Relaxed structures from a DFT study of interstitial H near the interface of orthorhombic Hf0.5Zr0.5O2(100) on amorphous SiO2

They can include metastable forms and reference structures, such as a clean host or a free molecule. Learned potentials proposed many of the starting structures, and made any amorphous part.

A periodic cell (HHf50O348Si74Zr50, charge +1), relaxed in HSE06:
523
Lattice="11.3553 11.343 0 -11.2586 11.343 0 0 0 25.8547" pbc="T T T"
O -1.62 7.974 0.018
O -1.562 19.323 0.027
O -0.111 10.254 0.056
O 2.939 17.345 0.141
O -0.046 21.589 0.066
O 2.877 5.995 0.175
O -6.342 7.65 0.243
O 4.952 7.645 0.24
O -4.514 12.412 0.188
O 6.795 12.399 0.185
O 0.34 6.772 0.326
O 7.268 8.839 0.253
O -4.032 8.851 0.276
O -1.945 13.23 0.289
O 9.364 13.22 0.285
O 0.41 18.128 0.314
O -8.844 10.924 0.389
O 2.447 10.916 0.376
O -6.359 15.475 0.418
O 4.954 15.474 0.41
Zr -2.192 4.113 0.959
Hf 1.091 4.965 0.956
Zr -8.84 13.174 0.96
Zr 2.461 13.17 0.96
Zr -2.135 15.467 0.955
Hf 1.156 16.322 0.961
Hf -7.74 9.292 1.063
Hf 3.555 9.288 1.057
Zr -0.014 8.588 1.201
Zr 0.04 19.928 1.215
Zr 4.649 5.84 1.304
Zr -4.472 10.695 1.292
Zr 6.835 10.679 1.287
Zr 4.697 17.181 1.294
Hf -3.078 7.392 1.411
Hf -0.798 11.943 1.443
Hf 10.514 11.941 1.443
Hf -5.342 14.126 1.375
Hf 5.964 14.12 1.367
Hf -3.03 18.737 1.404
O -2.517 10.748 1.764
O 8.793 10.744 1.758
O -7.014 12.958 1.798
O 4.29 12.959 1.792
O -0.397 3.703 1.852
O -4.717 6.202 1.879
O 1.856 8.456 1.894
O -0.341 15.058 1.85
O -4.667 17.547 1.878
O 1.916 19.803 1.892
O -5.981 10.091 2.422
O 5.318 10.091 2.41
O -3.565 14.671 2.44
O 7.735 14.667 2.438
O 0.934 1.09 2.466
O 2.019 3.406 2.451
O 0.976 12.432 2.464
O 2.066 14.742 2.454
O -2.419 5.607 2.596
O -1.398 7.928 2.565
O 3.239 16.926 2.64
O -2.369 16.954 2.592
O -1.357 19.273 2.569
O 3.215 5.588 2.671
O -7.147 7.916 2.67
O 4.153 7.921 2.664
O -0.278 10.228 2.695
O -0.228 21.572 2.701
O -4.781 12.369 2.76
O 6.524 12.364 2.756
O 0.71 6.146 2.941
O 0.752 17.505 2.933
O -3.815 8.685 2.976
O 7.486 8.701 2.957
O -8.286 10.747 3.043
O 3.014 10.749 3.032
O -5.96 15.387 3.013
O 5.34 15.394 3.003
O -1.513 1.627 3.11
O -1.464 12.975 3.11
Zr 0.26 2.847 3.621
Zr 2.422 7.326 3.617
Zr -6.664 11.853 3.624
Zr 4.639 11.851 3.615
Zr 0.305 14.19 3.618
Zr 2.472 18.671 3.616
Zr -4.248 5.118 3.654
Zr -2.039 9.695 3.726
Zr 9.266 9.697 3.724
Zr -4.198 16.46 3.655
Hf 3.433 4.08 4.024
Hf -0.997 6.3 4.018
Hf -5.654 8.594 3.971
Hf 5.651 8.594 3.963
Hf -10.047 10.883 3.988
Hf 1.257 10.882 3.984
Hf -3.304 13.159 4.027
Hf 8 13.157 4.024
Hf 3.479 15.422 4.011
Hf -0.952 17.646 4.019
O -0.954 4.248 4.529
O -5.467 6.541 4.481
O 5.841 6.541 4.48
O 1.264 8.8 4.51
O -3.195 11.107 4.542
O 8.116 11.109 4.54
O -7.736 13.337 4.483
O 3.569 13.338 4.473
O -0.901 15.594 4.532
O 1.311 20.141 4.509
O 0.52 1.285 5.032
O -6.233 10.35 5.048
O 5.075 10.348 5.03
O 0.568 12.627 5.033
O 2.764 5.82 5.126
O -1.726 8.096 5.058
O -3.95 14.907 5.066
O 7.355 14.907 5.062
O 2.812 17.158 5.107
O -1.678 19.441 5.059
O 1.69 3.552 5.238
O -2.827 5.829 5.224
O 1.738 14.892 5.236
O -2.776 17.172 5.226
O -7.35 8.082 5.274
O 3.959 8.083 5.267
O -0.583 10.38 5.277
O -0.535 21.723 5.28
O -5.052 12.64 5.355
O 6.257 12.64 5.354
O 0.197 6.54 5.716
O -4.331 8.833 5.678
O 6.981 8.83 5.666
O -8.82 11.096 5.719
O 2.488 11.099 5.714
O -6.561 15.613 5.718
O 4.747 15.613 5.71
O 0.248 17.884 5.713
O -2.072 13.378 5.758
O 9.232 13.379 5.757
Zr -2.193 4.088 6.295
Zr 4.585 6.349 6.28
Zr 0.085 8.634 6.268
Zr -4.441 10.893 6.291
Zr 6.865 10.889 6.288
Zr -8.943 13.144 6.286
Zr 2.367 13.143 6.282
Zr -2.143 15.431 6.299
Zr 4.632 17.685 6.276
Zr 0.127 19.977 6.266
Hf -3.176 7.432 6.587
Hf -7.647 9.686 6.618
Hf 3.659 9.685 6.608
Hf -0.882 11.982 6.608
Hf 10.414 11.981 6.609
Hf 1.414 16.477 6.644
Hf -3.128 18.777 6.59
Hf 1.372 5.143 6.653
Hf -5.394 14.229 6.668
Hf 5.914 14.23 6.663
O -4.876 6.257 7.116
O 1.93 8.579 7.134
O -4.821 17.596 7.114
O 1.971 19.933 7.14
O -0.356 4.001 7.172
O -2.624 10.86 7.188
O 8.679 10.859 7.193
O -7.12 13.106 7.216
O 4.187 13.112 7.198
O -0.31 15.339 7.183
O 0.825 1.142 7.589
O -1.409 7.972 7.641
O 0.882 12.49 7.599
O -1.358 19.311 7.644
O 3.153 5.673 7.693
O -5.887 10.248 7.69
O 5.411 10.25 7.653
O -3.624 14.787 7.721
O 7.679 14.795 7.722
O 3.191 17.014 7.673
O -2.526 5.704 7.84
O -0.264 10.231 7.828
O -2.472 17.046 7.849
O -0.228 21.569 7.836
O 1.994 3.406 7.939
O -7.038 7.995 7.876
O 4.279 7.994 7.865
O 2.037 14.751 7.943
O -4.739 12.515 7.993
O 6.574 12.521 7.998
O 0.767 6.288 8.337
O -3.778 8.586 8.325
O 7.533 8.594 8.32
O 0.81 17.637 8.328
O -1.528 1.781 8.426
O 3.077 10.84 8.368
O -8.229 10.851 8.361
O -1.476 13.118 8.426
O -6.001 15.332 8.417
O 5.301 15.334 8.416
Zr 0.176 2.909 8.939
Zr -4.354 5.235 8.904
Zr 2.507 7.452 8.873
Zr -2.07 9.753 8.88
Zr 9.231 9.75 8.891
Zr -4.308 16.579 8.906
Zr 2.536 18.775 8.855
Zr -6.514 11.991 8.968
Zr 4.796 11.994 8.96
Zr 0.234 14.239 8.952
Hf 1.229 10.841 9.144
Hf -10.083 10.85 9.127
Hf -1.088 6.437 9.175
Hf -1.037 17.788 9.185
Hf 3.434 4.067 9.334
Hf -5.585 8.718 9.277
Hf 5.713 8.725 9.279
Hf -3.316 13.278 9.345
Hf 3.482 15.387 9.336
Hf 7.986 13.29 9.356
O -5.592 6.64 9.68
O 5.725 6.635 9.681
O 1.223 8.792 9.652
O 1.3 20.14 9.678
O -0.985 4.376 9.826
O -0.896 15.737 9.857
O -3.014 11.284 9.977
O 8.339 11.305 9.997
O -7.686 13.344 10.014
O 3.6 13.327 9.994
O 0.669 1.25 10.088
O 0.69 12.573 10.112
O 2.745 5.849 10.249
O -1.695 8.178 10.229
O 5.179 10.486 10.245
O 2.801 17.177 10.237
O -1.634 19.52 10.234
O -6.228 10.458 10.325
O -2.883 5.995 10.396
O -0.585 10.4 10.365
O -3.939 15.06 10.407
O 7.361 15.072 10.411
O -2.822 17.33 10.401
O -0.511 21.743 10.386
O -7.413 8.208 10.538
O 3.905 8.22 10.534
O 1.622 3.57 10.622
O -5.048 12.797 10.626
O 6.261 12.814 10.647
O 1.673 14.892 10.633
O -4.283 8.991 10.933
O 7.039 8.988 10.932
O 0.015 6.578 11.006
O -6.574 15.68 11.037
O 4.726 15.668 11.047
O 0.131 17.963 11.009
O -8.998 10.905 11.054
O 2.288 10.87 11.121
O -2.076 13.575 11.136
O -2.142 2.239 11.154
Zr 4.47 6.429 11.432
Zr 0.138 8.685 11.44
Zr 4.534 17.738 11.435
Zr -2.259 4.306 11.494
Zr -9.081 12.945 11.486
Zr 2.238 12.912 11.514
Zr -2.205 15.636 11.496
Zr 0.216 20.054 11.467
Zr -4.533 10.984 11.686
Zr 6.734 10.987 11.69
Hf -1.242 11.783 11.673
Hf 10.007 11.773 11.67
Hf 1.244 5.295 11.844
Hf -3.056 7.584 11.824
Hf 1.281 16.608 11.835
Hf -3.02 18.925 11.818
O -4.902 6.409 12.144
O 6.395 6.409 12.143
Hf -7.823 9.565 12.073
Hf -5.343 14.413 12.08
Hf 5.968 14.413 12.121
O 1.828 8.249 12.273
Hf 3.362 9.511 12.301
O 1.932 19.801 12.354
O -0.435 4.018 12.507
O -0.388 15.36 12.537
O 0.273 1.502 12.58
O 8.445 11.139 12.613
O -2.838 11.176 12.602
O 0.342 12.857 12.611
O 3.027 5.829 12.823
O 3.036 17.231 12.792
O -1.407 8.214 12.874
O -0.332 10.355 12.946
O -1.367 19.565 12.865
O -2.516 5.841 12.99
O -7.868 12.256 13.016
O 3.514 12.397 12.982
O -2.475 17.172 12.984
O -0.307 21.72 12.987
O -6.674 7.778 13.145
O -6.159 10.399 13.107
O 5.154 10.437 13.078
O -5.205 12.624 13.11
O 4.629 7.776 13.159
O 6.127 12.646 13.153
O -3.813 15.182 13.218
O 7.51 15.195 13.229
O 1.894 3.281 13.252
O 1.941 14.677 13.297
Si 0.279 2.886 13.389
Si 0.338 14.237 13.432
O -4.008 8.338 13.502
O 7.297 8.318 13.513
O -6.749 14.722 13.534
Si -5.185 7.286 13.55
Si 6.116 7.272 13.555
O 4.588 14.828 13.572
O 0.85 17.274 13.748
O 0.822 5.86 13.766
Si -6.479 11.87 13.777
Si 4.829 11.888 13.79
Si -0.956 9.297 14.021
Si -0.984 20.657 14.019
Si -3.486 5.198 14.146
Si -3.448 16.527 14.134
O 2.717 9.871 14.16
Si 2.298 6.132 14.313
O -8.705 10.003 14.339
Si 2.327 17.535 14.283
Si 3.16 3.508 14.367
H -9.005 10.915 14.438
Si 3.226 14.916 14.392
O -4.806 6.079 14.603
O -4.773 17.398 14.599
O -0.255 2.672 14.847
O 0.325 8.728 14.804
O 0.28 20.077 14.846
O -0.232 14.017 14.875
O -2.081 9.606 15.138
O 9.14 9.616 15.126
O 2.96 16.319 15.146
O 2.59 18.873 15.148
O 2.911 4.887 15.155
O 2.555 7.45 15.181
Si 1.893 8.936 15.167
Si 1.807 20.265 15.285
O -6.518 12.019 15.405
O 4.788 12.041 15.414
O -2.624 5.012 15.494
O -8.411 13.688 15.458
O 2.935 13.78 15.505
O -2.577 16.351 15.478
O -10.879 11.636 15.989
O 0.413 11.647 16.007
Si -0.22 1.785 16.191
Si -0.217 13.111 16.214
Si -7.173 13.182 16.367
Si 4.165 13.21 16.382
O -1.777 7.359 16.464
O -6.227 14.5 16.522
O -1.789 18.719 16.457
Si -2.063 8.95 16.636
O -1.769 12.912 16.611
O 9.59 12.935 16.598
O 5.159 14.496 16.554
Si -2.132 20.299 16.623
Si -1.891 5.775 16.736
O 1.812 9.555 16.678
Si -1.884 17.129 16.731
O 1.715 20.87 16.792
O -0.494 5.013 17.037
O -0.486 16.38 17.068
Si 0.584 10.491 17.155
Si 0.488 21.864 17.202
O 0.583 2.659 17.282
O 0.558 13.992 17.322
O -3.794 14.416 17.301
O 7.702 9.147 17.413
O -3.485 9.161 17.435
O -0.817 9.677 17.392
O 7.578 14.378 17.391
O -0.916 21.065 17.396
Si -5.249 14.924 17.741
Si 6.12 14.91 17.786
O -7.613 12.741 17.866
O 3.727 12.771 17.883
Si -2.594 13.516 17.858
Si 8.806 13.492 17.892
Si -0.187 3.824 18.107
O -2.649 5.56 18.131
Si -0.212 15.168 18.126
O -5.204 16.495 18.141
O -2.675 16.925 18.104
O 6.177 16.488 18.166
O 0.929 11.291 18.52
O -10.63 11.408 18.532
O -1.511 3.087 18.714
O 8.271 12.226 18.714
O -3.229 12.306 18.703
O -1.566 14.455 18.694
Si -4.19 8.917 18.903
Si 7.005 8.911 18.89
Si -3.946 5.807 19.026
O -5.732 14.086 19.031
Si -3.97 17.153 19.001
O 5.617 14.085 19.077
O -5.803 9.057 19.192
O 5.397 9.05 19.189
O 0.701 4.349 19.317
O -3.957 7.381 19.295
O 7.251 7.379 19.286
Si -7.037 13.191 19.338
Si 4.301 13.195 19.358
O 0.675 15.667 19.351
O 1.261 6.914 19.708
O 1.347 18.216 19.677
O 7.72 9.944 19.901
O -3.477 9.96 19.911
Si 0.32 10.954 19.979
O -1.224 11.309 20.016
Si 8.496 11.344 20.039
Si -2.804 11.421 19.981
O 0.723 20.712 19.961
Si 0.334 22.257 20.027
O 0.501 9.375 20.124
O -6.587 11.874 20.128
O 4.74 11.873 20.146
O 10.036 11.051 20.299
O -3.835 5.066 20.449
Si 1.174 5.442 20.376
O -8.17 8.656 20.423
O 3.041 8.743 20.446
O -7.991 14.005 20.38
O 3.351 14.006 20.404
O -3.825 16.403 20.415
Si 1.199 16.764 20.379
Si 1.638 19.551 20.546
Si 1.511 8.242 20.603
Si -6.572 8.781 20.617
Si 4.647 8.794 20.626
O 2.646 5.107 20.914
O 2.661 16.418 20.933
O -10.267 11.743 21.165
O 1.015 11.784 21.157
O -6.185 15.658 21.236
O 5.121 15.724 21.238
O -3.241 12.209 21.296
O 7.991 12.214 21.274
Si 3.551 3.895 21.43
O 5.155 7.445 21.367
O -6.037 7.451 21.369
Si 3.614 15.246 21.447
O 0.199 5.502 21.672
O -6.233 9.944 21.695
O 5.041 9.935 21.709
Si -6.575 11.509 21.71
Si 4.716 11.504 21.726
Si -4.683 15.947 21.701
Si 6.631 15.958 21.717
O 0.224 16.883 21.669
O 1.043 7.929 22.123
O 1.085 19.311 22.055
O -4.015 14.597 22.259
O 7.254 14.586 22.27
O -7.993 11.761 22.383
O 3.291 11.765 22.378
Si -4.01 13.002 22.434
Si 7.264 12.994 22.446
O -5.508 12.409 22.518
Si -9.565 11.969 22.587
Si 1.722 11.993 22.577
O 5.772 12.392 22.564
Si 0.448 6.599 22.846
O -4.767 17.109 22.827
Si 0.501 17.994 22.821
O -4.785 5.758 22.865
Si -5.802 7.021 22.913
Si 5.455 7.013 22.901
O 3.325 3.656 23.021
O 3.406 15.002 23.04
O 1.374 2.098 23.176
O 1.427 13.467 23.176
O -0.912 6.738 23.697
O 4.093 6.66 23.677
O -10.061 10.891 23.699
O 1.219 10.914 23.687
O 4.166 18.039 23.656
O -0.846 18.125 23.696
O -5.1 8.217 23.774
O 6.166 8.208 23.756
O -3.186 12.741 23.805
O 8.121 12.732 23.798
O 1.684 17.605 23.832
O 1.615 6.202 23.874
Si 2.485 2.835 24.14
Si 2.544 14.184 24.146
Si 2.828 6.929 24.68
Si 2.898 18.298 24.661
O -7.958 13.079 24.979
O 3.344 13.072 24.982
O 2.669 8.457 25.176
O 2.743 19.821 25.174
Si -1.116 6.431 25.289
Si -5.407 8.678 25.272
Si 5.885 8.669 25.259
Si -10.154 11.083 25.283
Si 1.137 11.091 25.273
Si -3.328 13.25 25.302
Si 7.981 13.236 25.299
Si -1.052 17.788 25.283
O 1.857 3.568 25.501
O -0.626 4.788 25.547
O 1.917 14.917 25.508
O -0.563 16.147 25.544
O 5.216 10.093 25.648
O -6.079 10.101 25.655
O -3.811 14.75 25.664
O 7.495 14.737 25.662
O 0.596 1.205 25.799
O -2.662 5.888 25.843
O 0.637 12.555 25.799
O -2.602 17.239 25.833
